Relaxed structures from a DFT study of an adlayer of Cp on Si-terminated PtSi(011) (axes b < a < c)

They can include metastable forms and reference structures, such as a clean host or a free molecule. Learned potentials proposed many of the starting structures, and made any amorphous part.

A slab (C20H20Pt48Si48), relaxed in rev-vdW-DF2 with the first 48 atoms held:
136
Lattice="13.2958 0 0 -5.9615 11.8844 0 0 0 27.5" pbc="T T F"
Si 6.135 1.099 6
Si 12.101 1.52 6
Si 1.321 4.07 6
Si 7.286 4.491 6
Si -3.494 7.041 6
Si 2.472 7.462 6
Si 4.988 10.012 6
Si -2.342 10.433 6
Pt 3.877 0.831 6.859
Pt 8.06 2.352 6.859
Pt -0.938 3.802 6.859
Pt 3.245 5.323 6.859
Pt 7.544 6.773 6.859
Pt -1.569 8.294 6.859
Pt 2.729 9.744 6.859
Pt 6.912 11.265 6.859
Pt 10.164 0.376 7.21
Pt 1.167 1.826 7.21
Pt 5.35 3.347 7.21
Pt 9.648 4.797 7.21
Pt 0.535 6.318 7.21
Pt 4.834 7.768 7.21
Pt -4.279 9.289 7.21
Pt 0.019 10.739 7.21
Si 7.906 0.108 8.069
Si 10.422 2.658 8.069
Si 3.091 3.079 8.069
Si 5.607 5.629 8.069
Si -1.723 6.051 8.069
Si 0.793 8.601 8.069
Si 6.758 9.022 8.069
Si -4.021 11.572 8.069
Si 4.608 0.151 9.099
Si 7.124 2.701 9.099
Si -0.206 3.122 9.099
Si 2.31 5.672 9.099
Si 8.275 6.093 9.099
Si -2.505 8.643 9.099
Si 3.461 9.065 9.099
Si 5.977 11.615 9.099
Pt 0.567 0.984 9.958
Pt 4.866 2.433 9.958
Pt 9.049 3.955 9.958
Pt 0.051 5.405 9.958
Pt 4.234 6.926 9.958
Pt 8.533 8.376 9.958
Pt -0.58 9.897 9.958
Pt 3.719 11.347 9.958
Pt 1.558 7.899 10.239
Pt 6.934 0.455 10.262
Pt 11.171 1.965 10.271
Pt 2.131 3.438 10.259
Pt 6.359 4.925 10.258
Pt -2.684 6.401 10.268
Pt 5.795 9.382 10.258
Pt -3.276 10.867 10.261
Si 2.869 1.286 11.101
Si 8.909 1.661 11.108
Si -1.956 4.263 11.12
Si 4.109 4.624 11.091
Si 6.536 7.226 11.101
Si -0.696 7.596 11.058
Si 1.711 10.202 11.102
Si 7.767 10.573 11.089
Si -0.46 1.249 12.27
Si 5.496 1.587 12.303
Si 8.023 4.15 12.297
Si 0.702 4.619 12.283
Si 3.223 7.176 12.271
Si 9.134 7.537 12.285
Si -1.631 10.109 12.281
Si 4.362 10.555 12.279
Pt 10.522 0.985 13.028
Pt 1.526 2.431 13.018
Pt 5.661 3.905 12.997
Pt 0.897 6.928 12.969
Pt 5.202 8.372 13.011
Pt -3.988 9.853 13.007
Pt 0.358 11.276 13.028
Pt 9.998 5.348 13.051
Pt -1.851 7.822 13.121
Pt 3.54 0.372 13.246
Pt 3.003 4.903 13.208
Pt 7.214 6.312 13.25
Pt 2.421 9.341 13.22
Pt 6.662 10.859 13.208
Pt 7.787 1.869 13.257
Pt -1.207 3.431 13.257
Si 1.256 0.21 14.102
Si 3.759 2.74 14.08
Si 9.812 3.109 14.103
Si -1.015 5.76 14.115
Si 4.928 6.149 14.101
Si 7.417 8.686 14.084
Si 0.111 8.989 14.113
Si 2.678 11.625 14.11
C 3.404 0.488 15.494
C 7.948 1.796 15.507
C 7.068 6.434 15.498
C 1.933 0.315 15.919
C 8.445 0.399 15.928
C 3.78 1.941 15.852
H 6.951 2.067 15.869
C 9.083 2.776 15.871
H 7.753 5.66 15.861
C 5.596 6.26 15.922
H 1.511 6.785 15.943
C 7.443 7.887 15.854
H -1.868 11.599 15.852
C -0.651 6.174 16.128
C 0.472 7.084 16.064
C -0.006 8.445 16.137
H 4.769 2.049 16.328
H 8.741 3.708 16.349
H 8.437 8.001 16.317
H 5.378 5.308 16.436
H -4.252 11.247 16.43
H 1.726 11.667 16.444
H -0.5 5.173 16.551
C -1.796 7.022 16.559
C -1.427 8.323 16.559
H 0.647 9.21 16.581
C 9.698 0.653 16.688
C 1.609 1.551 16.682
C 10.043 1.955 16.669
C 2.623 2.438 16.657
H -2.8 6.636 16.734
C 5.272 7.498 16.683
C 6.287 8.384 16.658
H -2.082 9.176 16.742
H 10.955 2.368 17.104
H 2.592 3.437 17.096
H 6.256 9.384 17.095
H 0.639 1.72 17.153
H 4.303 7.67 17.155
H 4.322 11.741 17.151

A slab (C25H25Pt48Si48), relaxed in rev-vdW-DF2 with the first 48 atoms held:
146
Lattice="13.2958 0 0 -5.9615 11.8844 0 0 0 27.5" pbc="T T F"
Si 6.135 1.099 6
Si 12.101 1.52 6
Si 1.321 4.07 6
Si 7.286 4.491 6
Si -3.494 7.041 6
Si 2.472 7.462 6
Si 4.988 10.012 6
Si -2.342 10.433 6
Pt 3.877 0.831 6.859
Pt 8.06 2.352 6.859
Pt -0.938 3.802 6.859
Pt 3.245 5.323 6.859
Pt 7.544 6.773 6.859
Pt -1.569 8.294 6.859
Pt 2.729 9.744 6.859
Pt 6.912 11.265 6.859
Pt 10.164 0.376 7.21
Pt 1.167 1.826 7.21
Pt 5.35 3.347 7.21
Pt 9.648 4.797 7.21
Pt 0.535 6.318 7.21
Pt 4.834 7.768 7.21
Pt -4.279 9.289 7.21
Pt 0.019 10.739 7.21
Si 7.906 0.108 8.069
Si 10.422 2.658 8.069
Si 3.091 3.079 8.069
Si 5.607 5.629 8.069
Si -1.723 6.051 8.069
Si 0.793 8.601 8.069
Si 6.758 9.022 8.069
Si -4.021 11.572 8.069
Si 4.608 0.151 9.099
Si 7.124 2.701 9.099
Si -0.206 3.122 9.099
Si 2.31 5.672 9.099
Si 8.275 6.093 9.099
Si -2.505 8.643 9.099
Si 3.461 9.065 9.099
Si 5.977 11.615 9.099
Pt 0.567 0.984 9.958
Pt 4.866 2.433 9.958
Pt 9.049 3.955 9.958
Pt 0.051 5.405 9.958
Pt 4.234 6.926 9.958
Pt 8.533 8.376 9.958
Pt -0.58 9.897 9.958
Pt 3.719 11.347 9.958
Pt -3.265 10.869 10.236
Pt 6.934 0.464 10.258
Pt 11.173 1.958 10.26
Pt 2.136 3.437 10.262
Pt 6.364 4.924 10.263
Pt -2.693 6.4 10.259
Pt 1.547 7.905 10.262
Pt 5.788 9.379 10.266
Si 2.88 1.28 11.102
Si 8.916 1.652 11.098
Si -1.95 4.257 11.096
Si 4.125 4.614 11.086
Si 6.521 7.233 11.079
Si -0.708 7.594 11.1
Si 1.721 10.201 11.099
Si 7.773 10.568 11.077
Si -0.45 1.209 12.273
Si 5.499 1.6 12.303
Si 8.019 4.125 12.292
Si 0.715 4.606 12.264
Si 3.247 7.151 12.295
Si 9.171 7.527 12.289
Si -1.606 10.078 12.293
Si 4.394 10.531 12.273
Pt -3.961 9.858 12.932
Pt 10.533 0.961 13.018
Pt 1.531 2.405 13.002
Pt 10.006 5.316 13.021
Pt 0.911 6.913 13.025
Pt 0.387 11.261 12.997
Pt 5.681 3.914 13.052
Pt 5.216 8.336 13.067
Pt 3.564 0.372 13.248
Pt 7.793 1.843 13.241
Pt -1.205 3.399 13.218
Pt 3.008 4.875 13.179
Pt 7.228 6.309 13.154
Pt -1.843 7.793 13.235
Pt 2.473 9.334 13.223
Pt 6.677 10.805 13.204
Si 1.269 0.166 14.079
Si 3.759 2.731 14.096
Si 9.816 3.094 14.088
Si -0.955 5.685 14.113
Si 4.977 6.075 14.121
Si 7.46 8.625 14.089
Si 0.19 9.04 14.085
Si 2.709 11.615 14.114
C 3.38 0.488 15.511
C 7.943 1.779 15.495
C -1.691 7.75 15.47
H 6.939 2.046 15.841
H -2.686 8.014 15.832
C -0.575 8.74 15.847
H -4.373 9.201 15.838
C 1.904 0.286 15.904
C 8.448 0.391 15.928
C 3.718 1.947 15.868
C 9.068 2.769 15.853
C -1.199 6.363 15.918
H -1.885 11.613 15.88
C 4.942 6.301 16.021
C 8.013 8.578 15.951
H 8.996 6.52 16.111
H 5.64 7.156 16.113
H 8.719 3.713 16.306
H 3.013 7.461 16.323
H -0.94 9.685 16.281
H 4.679 2.089 16.388
H -1.97 5.746 16.413
H -4.273 11.237 16.446
H 1.731 11.65 16.436
C 1.52 1.536 16.608
C 2.512 2.447 16.593
H 6.367 4.608 16.577
C 8.35 7.264 16.575
C 9.692 0.66 16.698
C 10.026 1.966 16.67
C 0.015 6.639 16.729
C 3.646 6.644 16.662
C 0.345 7.946 16.712
C 5.429 5.12 16.787
H 6.61 10.183 16.777
C 7.07 9.206 16.923
H 0.524 1.7 17.025
H 2.438 3.465 16.976
H 10.928 2.392 17.115
H 0.578 5.855 17.234
H 1.21 8.382 17.214
H 4.313 11.758 17.18
C 3.43 5.788 17.697
C 4.535 4.842 17.771
C 7.703 7.166 17.767
C 6.907 8.365 17.98
H 2.578 5.799 18.376
H 4.618 4.04 18.506
H 7.743 6.32 18.451
H 6.273 8.543 18.848

A slab (C25H25Pt48Si48), relaxed in rev-vdW-DF2 with the first 48 atoms held:
146
Lattice="13.2958 0 0 -5.9615 11.8844 0 0 0 27.5" pbc="T T F"
Si 6.135 1.099 6
Si 12.101 1.52 6
Si 1.321 4.07 6
Si 7.286 4.491 6
Si -3.494 7.041 6
Si 2.472 7.462 6
Si 4.988 10.012 6
Si -2.342 10.433 6
Pt 3.877 0.831 6.859
Pt 8.06 2.352 6.859
Pt -0.938 3.802 6.859
Pt 3.245 5.323 6.859
Pt 7.544 6.773 6.859
Pt -1.569 8.294 6.859
Pt 2.729 9.744 6.859
Pt 6.912 11.265 6.859
Pt 10.164 0.376 7.21
Pt 1.167 1.826 7.21
Pt 5.35 3.347 7.21
Pt 9.648 4.797 7.21
Pt 0.535 6.318 7.21
Pt 4.834 7.768 7.21
Pt -4.279 9.289 7.21
Pt 0.019 10.739 7.21
Si 7.906 0.108 8.069
Si 10.422 2.658 8.069
Si 3.091 3.079 8.069
Si 5.607 5.629 8.069
Si -1.723 6.051 8.069
Si 0.793 8.601 8.069
Si 6.758 9.022 8.069
Si -4.021 11.572 8.069
Si 4.608 0.151 9.099
Si 7.124 2.701 9.099
Si -0.206 3.122 9.099
Si 2.31 5.672 9.099
Si 8.275 6.093 9.099
Si -2.505 8.643 9.099
Si 3.461 9.065 9.099
Si 5.977 11.615 9.099
Pt 0.567 0.984 9.958
Pt 4.866 2.433 9.958
Pt 9.049 3.955 9.958
Pt 0.051 5.405 9.958
Pt 4.234 6.926 9.958
Pt 8.533 8.376 9.958
Pt -0.58 9.897 9.958
Pt 3.719 11.347 9.958
Pt -3.265 10.869 10.236
Pt 6.934 0.464 10.258
Pt 11.173 1.958 10.261
Pt 2.136 3.437 10.261
Pt 6.363 4.925 10.264
Pt -2.693 6.4 10.259
Pt 1.548 7.905 10.263
Pt 5.788 9.379 10.264
Si 2.879 1.28 11.103
Si 8.916 1.652 11.098
Si -1.951 4.258 11.096
Si 4.124 4.615 11.086
Si 6.521 7.234 11.081
Si -0.708 7.595 11.099
Si 1.72 10.201 11.101
Si 7.772 10.569 11.075
Si -0.451 1.211 12.273
Si 5.497 1.602 12.304
Si 8.016 4.126 12.292
Si 0.712 4.609 12.264
Si 3.244 7.154 12.295
Si 9.167 7.529 12.289
Si -1.609 10.08 12.292
Si 4.39 10.533 12.273
Pt -3.963 9.861 12.933
Pt 10.531 0.962 13.019
Pt 1.529 2.407 12.999
Pt 10.002 5.317 13.018
Pt 0.907 6.915 13.029
Pt 0.383 11.262 12.998
Pt 5.679 3.917 13.054
Pt 5.214 8.339 13.062
Pt 7.79 1.843 13.24
Pt -1.208 3.401 13.219
Pt 3.005 4.877 13.177
Pt 7.227 6.312 13.16
Pt -1.848 7.793 13.229
Pt 2.468 9.335 13.226
Pt 6.675 10.808 13.2
Pt 3.563 0.375 13.251
Si 1.267 0.169 14.078
Si 3.757 2.734 14.095
Si 9.813 3.095 14.087
Si -0.961 5.687 14.113
Si 4.974 6.079 14.12
Si 7.457 8.628 14.09
Si 0.184 9.041 14.087
Si 2.706 11.617 14.116
C 3.375 0.497 15.514
C 7.939 1.782 15.493
C -1.71 7.752 15.463
H 6.934 2.049 15.839
H -2.707 8.017 15.82
C -0.595 8.741 15.845
H -4.386 9.222 15.844
C 1.898 0.297 15.904
C 8.443 0.394 15.929
C 3.712 1.957 15.869
C 9.063 2.773 15.852
C -1.221 6.365 15.916
H -1.891 11.622 15.885
C 4.924 6.32 16.018
C 7.988 8.616 15.96
H 5.623 7.174 16.108
H 8.945 6.555 16.214
H 8.713 3.717 16.302
H 2.994 7.487 16.29
H -0.962 9.688 16.275
H 4.672 2.1 16.391
H -1.996 5.747 16.402
H 1.726 11.654 16.436
H -4.279 11.25 16.45
C 1.512 1.55 16.603
C 2.504 2.46 16.588
H 6.341 4.632 16.607
C 3.622 6.673 16.643
C 8.294 7.321 16.634
C 9.686 0.665 16.7
C 10.019 1.97 16.672
C -0.015 6.642 16.737
C 0.317 7.948 16.72
H 6.585 10.263 16.695
C 5.401 5.147 16.801
C 7.03 9.287 16.887
H 0.515 1.715 17.015
H 2.43 3.479 16.968
H 10.92 2.397 17.118
H 0.542 5.858 17.249
H 1.18 8.383 17.226
H 4.306 11.763 17.184
C 3.395 5.829 17.685
C 4.497 4.881 17.78
C 7.615 7.268 17.811
C 6.827 8.482 17.964
H 2.537 5.848 18.357
H 4.572 4.087 18.525
H 7.627 6.444 18.523
H 6.171 8.694 18.808

A slab (C25H25Pt48Si48), relaxed in rev-vdW-DF2 with the first 48 atoms held:
146
Lattice="13.2958 0 0 -5.9615 11.8844 0 0 0 27.5" pbc="T T F"
Si 6.135 1.099 6
Si 12.101 1.52 6
Si 1.321 4.07 6
Si 7.286 4.491 6
Si -3.494 7.041 6
Si 2.472 7.462 6
Si 4.988 10.012 6
Si -2.342 10.433 6
Pt 3.877 0.831 6.859
Pt 8.06 2.352 6.859
Pt -0.938 3.802 6.859
Pt 3.245 5.323 6.859
Pt 7.544 6.773 6.859
Pt -1.569 8.294 6.859
Pt 2.729 9.744 6.859
Pt 6.912 11.265 6.859
Pt 10.164 0.376 7.21
Pt 1.167 1.826 7.21
Pt 5.35 3.347 7.21
Pt 9.648 4.797 7.21
Pt 0.535 6.318 7.21
Pt 4.834 7.768 7.21
Pt -4.279 9.289 7.21
Pt 0.019 10.739 7.21
Si 7.906 0.108 8.069
Si 10.422 2.658 8.069
Si 3.091 3.079 8.069
Si 5.607 5.629 8.069
Si -1.723 6.051 8.069
Si 0.793 8.601 8.069
Si 6.758 9.022 8.069
Si -4.021 11.572 8.069
Si 4.608 0.151 9.099
Si 7.124 2.701 9.099
Si -0.206 3.122 9.099
Si 2.31 5.672 9.099
Si 8.275 6.093 9.099
Si -2.505 8.643 9.099
Si 3.461 9.065 9.099
Si 5.977 11.615 9.099
Pt 0.567 0.984 9.958
Pt 4.866 2.433 9.958
Pt 9.049 3.955 9.958
Pt 0.051 5.405 9.958
Pt 4.234 6.926 9.958
Pt 8.533 8.376 9.958
Pt -0.58 9.897 9.958
Pt 3.719 11.347 9.958
Pt 6.938 0.462 10.26
Pt 11.176 1.962 10.268
Pt 2.126 3.429 10.251
Pt 6.362 4.931 10.258
Pt -2.691 6.4 10.261
Pt 1.547 7.908 10.262
Pt 5.791 9.384 10.283
Pt -3.264 10.869 10.254
Si 2.859 1.289 11.11
Si 8.925 1.65 11.091
Si -1.946 4.257 11.11
Si 4.117 4.606 11.077
Si 6.527 7.24 11.075
Si -0.71 7.595 11.097
Si 1.726 10.2 11.104
Si 7.791 10.562 11.087
Si -0.439 1.21 12.297
Si 5.508 1.606 12.269
Si 8.034 4.137 12.285
Si 0.717 4.609 12.277
Si 3.24 7.162 12.289
Si 9.185 7.562 12.291
Si -1.611 10.087 12.293
Si 4.398 10.544 12.276
Pt 10.533 0.973 13.045
Pt 1.539 2.408 13.024
Pt 5.697 3.93 13.027
Pt 10.012 5.328 13.028
Pt 0.912 6.92 13.026
Pt -3.942 9.881 13.025
Pt 0.385 11.26 12.996
Pt 7.253 6.333 13.149
Pt 5.21 8.339 13.095
Pt 3.585 0.386 13.207
Pt 7.781 1.851 13.212
Pt -1.201 3.41 13.241
Pt 3.029 4.858 13.165
Pt -1.835 7.801 13.235
Pt 2.481 9.351 13.235
Pt 6.685 10.803 13.187
Si 1.321 0.161 14.116
Si 3.808 2.67 14.095
Si 9.8 3.107 14.099
Si -0.953 5.701 14.14
Si 5.011 6.08 14.085
Si 7.457 8.637 14.123
Si 0.197 9.051 14.088
Si 2.704 11.64 14.132
C 7.853 1.817 15.448
C -1.698 7.781 15.472
H 6.83 2.073 15.75
C 8.949 2.826 15.836
H 2.519 6.661 15.848
H -2.697 8.057 15.813
C -0.583 8.774 15.842
C 8.356 0.443 15.928
H 12.262 1.258 15.927
C -1.215 6.399 15.945
C 1.007 0.25 16.012
C 4.72 6.096 16.015
H 9.043 6.503 16.027
C 7.923 8.496 16.006
H -4.496 9.177 16.014
C 3.255 5.91 16.126
H 8.568 3.788 16.219
H -5.289 11.102 16.216
H 5.155 7.049 16.346
H -0.95 9.73 16.25
C -0.048 1.235 16.385
H -1.995 5.786 16.43
H 1.619 11.699 16.397
C 5.293 4.843 16.534
C 8.32 7.15 16.521
C 3.008 4.639 16.581
H 6.359 4.642 16.598
C 9.848 2.063 16.749
H 2.029 4.177 16.691
C 0.325 7.991 16.731
C 9.538 0.751 16.778
C 4.27 3.978 16.831
C -0.02 6.688 16.779
H 3.116 0.077 16.874
C 2.167 0.611 16.875
H 6.36 9.906 16.918
C 6.894 8.959 16.987
H 4.383 2.963 17.209
H 1.196 8.426 17.226
C 0.447 2.06 17.346
H 10.696 2.516 17.264
H 0.524 5.921 17.331
H 4.136 11.874 17.325
C 1.812 1.664 17.658
C 7.637 6.896 17.667
H -0.083 2.889 17.817
C 6.752 8.014 17.955
H 7.72 5.999 18.28
H 2.438 2.143 18.411
H 6.08 8.073 18.811

A slab (C25H25Pt48Si48), relaxed in rev-vdW-DF2 with the first 48 atoms held:
146
Lattice="13.2958 0 0 -5.9615 11.8844 0 0 0 27.5" pbc="T T F"
Si 6.135 1.099 6
Si 12.101 1.52 6
Si 1.321 4.07 6
Si 7.286 4.491 6
Si -3.494 7.041 6
Si 2.472 7.462 6
Si 4.988 10.012 6
Si -2.342 10.433 6
Pt 3.877 0.831 6.859
Pt 8.06 2.352 6.859
Pt -0.938 3.802 6.859
Pt 3.245 5.323 6.859
Pt 7.544 6.773 6.859
Pt -1.569 8.294 6.859
Pt 2.729 9.744 6.859
Pt 6.912 11.265 6.859
Pt 10.164 0.376 7.21
Pt 1.167 1.826 7.21
Pt 5.35 3.347 7.21
Pt 9.648 4.797 7.21
Pt 0.535 6.318 7.21
Pt 4.834 7.768 7.21
Pt -4.279 9.289 7.21
Pt 0.019 10.739 7.21
Si 7.906 0.108 8.069
Si 10.422 2.658 8.069
Si 3.091 3.079 8.069
Si 5.607 5.629 8.069
Si -1.723 6.051 8.069
Si 0.793 8.601 8.069
Si 6.758 9.022 8.069
Si -4.021 11.572 8.069
Si 4.608 0.151 9.099
Si 7.124 2.701 9.099
Si -0.206 3.122 9.099
Si 2.31 5.672 9.099
Si 8.275 6.093 9.099
Si -2.505 8.643 9.099
Si 3.461 9.065 9.099
Si 5.977 11.615 9.099
Pt 0.567 0.984 9.958
Pt 4.866 2.433 9.958
Pt 9.049 3.955 9.958
Pt 0.051 5.405 9.958
Pt 4.234 6.926 9.958
Pt 8.533 8.376 9.958
Pt -0.58 9.897 9.958
Pt 3.719 11.347 9.958
Pt 2.128 3.434 10.238
Pt 6.939 0.461 10.259
Pt 11.176 1.961 10.269
Pt 6.365 4.93 10.255
Pt -2.691 6.401 10.262
Pt 1.547 7.907 10.263
Pt 5.792 9.383 10.29
Pt -3.271 10.868 10.258
Si 2.861 1.288 11.097
Si 8.927 1.649 11.093
Si -1.948 4.258 11.113
Si 4.119 4.609 11.064
Si 6.527 7.239 11.081
Si -0.71 7.595 11.098
Si 1.73 10.199 11.103
Si 7.785 10.561 11.109
Si -0.442 1.205 12.304
Si 5.517 1.598 12.261
Si 8.035 4.139 12.286
Si 0.702 4.617 12.272
Si 3.24 7.158 12.292
Si 9.173 7.561 12.297
Si -1.613 10.083 12.291
Si 4.413 10.538 12.285
Pt 10.536 0.97 13.047
Pt 1.534 2.413 12.967
Pt 5.697 3.922 13.011
Pt 10.01 5.331 13.029
Pt 0.91 6.921 13.031
Pt -3.946 9.875 13.044
Pt 0.389 11.256 12.993
Pt 3.021 4.848 13.142
Pt 5.205 8.333 13.117
Pt 3.587 0.381 13.189
Pt 7.787 1.851 13.215
Pt -1.204 3.411 13.249
Pt 7.237 6.328 13.157
Pt -1.839 7.802 13.234
Pt 2.485 9.35 13.234
Pt 6.696 10.807 13.234
Si 1.336 0.169 14.128
Si 3.815 2.665 14.065
Si 9.803 3.109 14.103
Si 4.99 6.052 14.094
Si 7.451 8.628 14.141
Si 0.199 9.052 14.085
Si 2.706 11.637 14.131
Si -0.959 5.705 14.151
C 7.861 1.813 15.453
C -1.704 7.804 15.47
H 6.838 2.068 15.756
C 8.958 2.822 15.84
H -2.702 8.097 15.803
C -0.583 8.79 15.838
C 8.365 0.438 15.928
H 1.751 1.693 15.877
H 2.437 6.544 15.879
C 1.307 0.684 15.997
C 4.637 5.964 16.009
C -1.234 6.422 15.951
H 9.14 6.548 15.991
C 7.875 8.458 16.016
C 3.17 5.788 16.15
H -4.63 9.233 16.108
H 12.42 1.283 16.221
H 8.579 3.782 16.23
H -0.946 9.752 16.238
H -2.02 5.813 16.431
H 5.069 6.902 16.391
H 1.63 11.694 16.401
C 5.207 4.707 16.529
C 8.36 7.124 16.486
C -0.029 0.748 16.644
C 2.922 4.536 16.647
H 6.273 4.496 16.578
C 9.863 2.054 16.745
C 0.312 8.007 16.739
H -2.793 11.477 16.739
C 9.552 0.743 16.771
H 1.939 4.095 16.818
C -0.045 6.708 16.796
C 4.183 3.861 16.874
H 6.178 9.695 16.901
C -3.841 11.717 16.91
C 6.767 8.783 16.961
H 1.182 8.439 17.239
H 10.715 2.507 17.257
H 4.29 2.857 17.285
H 4.151 11.86 17.308
H 0.483 5.942 17.363
C 7.655 6.763 17.591
C 0.011 0.022 17.795
C 6.673 7.794 17.889
C -4.621 11.339 17.96
H 7.788 5.845 18.165
H 6.52 11.76 18.493
H 5.969 7.759 18.721
H -4.313 10.709 18.794

A slab (C30H30Pt48Si48), relaxed in rev-vdW-DF2 with the first 48 atoms held:
156
Lattice="13.2958 0 0 -5.9615 11.8844 0 0 0 27.5" pbc="T T F"
Si 6.135 1.099 6
Si 12.101 1.52 6
Si 1.321 4.07 6
Si 7.286 4.491 6
Si -3.494 7.041 6
Si 2.472 7.462 6
Si 4.988 10.012 6
Si -2.342 10.433 6
Pt 3.877 0.831 6.859
Pt 8.06 2.352 6.859
Pt -0.938 3.802 6.859
Pt 3.245 5.323 6.859
Pt 7.544 6.773 6.859
Pt -1.569 8.294 6.859
Pt 2.729 9.744 6.859
Pt 6.912 11.265 6.859
Pt 10.164 0.376 7.21
Pt 1.167 1.826 7.21
Pt 5.35 3.347 7.21
Pt 9.648 4.797 7.21
Pt 0.535 6.318 7.21
Pt 4.834 7.768 7.21
Pt -4.279 9.289 7.21
Pt 0.019 10.739 7.21
Si 7.906 0.108 8.069
Si 10.422 2.658 8.069
Si 3.091 3.079 8.069
Si 5.607 5.629 8.069
Si -1.723 6.051 8.069
Si 0.793 8.601 8.069
Si 6.758 9.022 8.069
Si -4.021 11.572 8.069
Si 4.608 0.151 9.099
Si 7.124 2.701 9.099
Si -0.206 3.122 9.099
Si 2.31 5.672 9.099
Si 8.275 6.093 9.099
Si -2.505 8.643 9.099
Si 3.461 9.065 9.099
Si 5.977 11.615 9.099
Pt 0.567 0.984 9.958
Pt 4.866 2.433 9.958
Pt 9.049 3.955 9.958
Pt 0.051 5.405 9.958
Pt 4.234 6.926 9.958
Pt 8.533 8.376 9.958
Pt -0.58 9.897 9.958
Pt 3.719 11.347 9.958
Pt -2.695 6.4 10.25
Pt 5.793 9.381 10.235
Pt 6.938 0.464 10.283
Pt 11.183 1.956 10.253
Pt 2.119 3.435 10.271
Pt 6.36 4.925 10.266
Pt 1.553 7.902 10.267
Pt -3.269 10.879 10.252
Si 2.847 1.296 11.085
Si 8.938 1.641 11.08
Si -1.944 4.252 11.093
Si 4.117 4.61 11.08
Si 6.539 7.227 11.086
Si -0.697 7.589 11.069
Si 1.704 10.208 11.1
Si 7.764 10.576 11.105
Si -0.435 1.189 12.316
Si 5.523 1.618 12.287
Si 8.008 4.139 12.293
Si 0.711 4.575 12.281
Si 3.213 7.126 12.29
Si 9.174 7.535 12.272
Si -1.568 10.087 12.283
Si 4.362 10.547 12.299
Pt 5.206 8.33 12.943
Pt 10.513 0.976 13.024
Pt 10.003 5.314 12.981
Pt 0.889 6.889 13.047
Pt -3.924 9.86 12.966
Pt 1.542 2.372 13.096
Pt 5.69 3.927 13.059
Pt 0.379 11.283 13.123
Pt 3.601 0.394 13.158
Pt 7.81 1.854 13.164
Pt -1.221 3.38 13.218
Pt 3.002 4.835 13.166
Pt 7.24 6.337 13.212
Pt -1.837 7.785 13.171
Pt 2.422 9.317 13.188
Pt 6.659 10.798 13.26
Si 1.371 0.106 14.102
Si 3.799 2.696 14.121
Si 9.785 3.112 14.11
Si -0.995 5.669 14.11
Si 4.959 6.089 14.098
Si 7.482 8.635 14.087
Si 0.161 9.023 14.127
Si 2.645 11.622 14.136
C -1.814 7.749 15.403
C 6.893 10.71 15.523
H -2.841 8.035 15.65
H 4.443 9.58 15.655
H 4.57 7.664 15.8
C -0.716 8.721 15.847
H 6.114 1.461 15.907
C -1.376 6.364 15.881
C 4.556 6.567 15.934
C 7.29 9.281 15.916
H 5.923 11.049 15.891
C -5.211 11.605 15.884
H 9.986 0.318 16.022
H 8.81 2.139 16.048
C 4.186 2.663 15.998
C 9.361 3.094 15.998
H 7.535 4.449 16.009
H 2.293 6.339 15.98
C 3.208 11.455 15.994
H 4.62 3.673 16.133
H -1.083 9.692 16.222
H -2.191 5.741 16.278
C 3.709 10.08 16.28
H 0.485 0.654 16.408
C 5.157 1.609 16.404
H 6.499 8.706 16.423
C 8.489 4.204 16.47
C 3.238 6.145 16.482
C -4.279 10.701 16.625
C 8.558 9.436 16.669
C -0.239 6.621 16.794
C 0.123 7.92 16.784
C 3.021 2.45 16.9
H 11.364 2.424 16.877
H 2.117 3.055 16.874
C 10.522 3.113 16.931
H 6.612 6.29 16.891
C 5.538 6.128 16.964
H -3.33 11.039 17.036
C 2.211 11.696 17.075
H 7.627 0.741 17.223
H -4.229 8.602 17.158
H 0.964 8.339 17.33
C 4.628 0.895 17.432
H 0.259 5.834 17.365
C 3.083 9.593 17.384
C 9.078 4.794 17.546
C 3.308 1.426 17.747
C 3.439 5.547 17.688
C 10.335 4.115 17.833
H 3.241 8.609 17.825
H 5.105 0.056 17.942
C 2.157 10.6 17.878
C 4.863 5.525 17.982
H 8.681 5.631 18.121
H 2.668 5.137 18.34
H 2.658 1.05 18.537
H 11.013 4.381 18.644
H 1.536 10.494 18.768
H 5.309 5.091 18.876
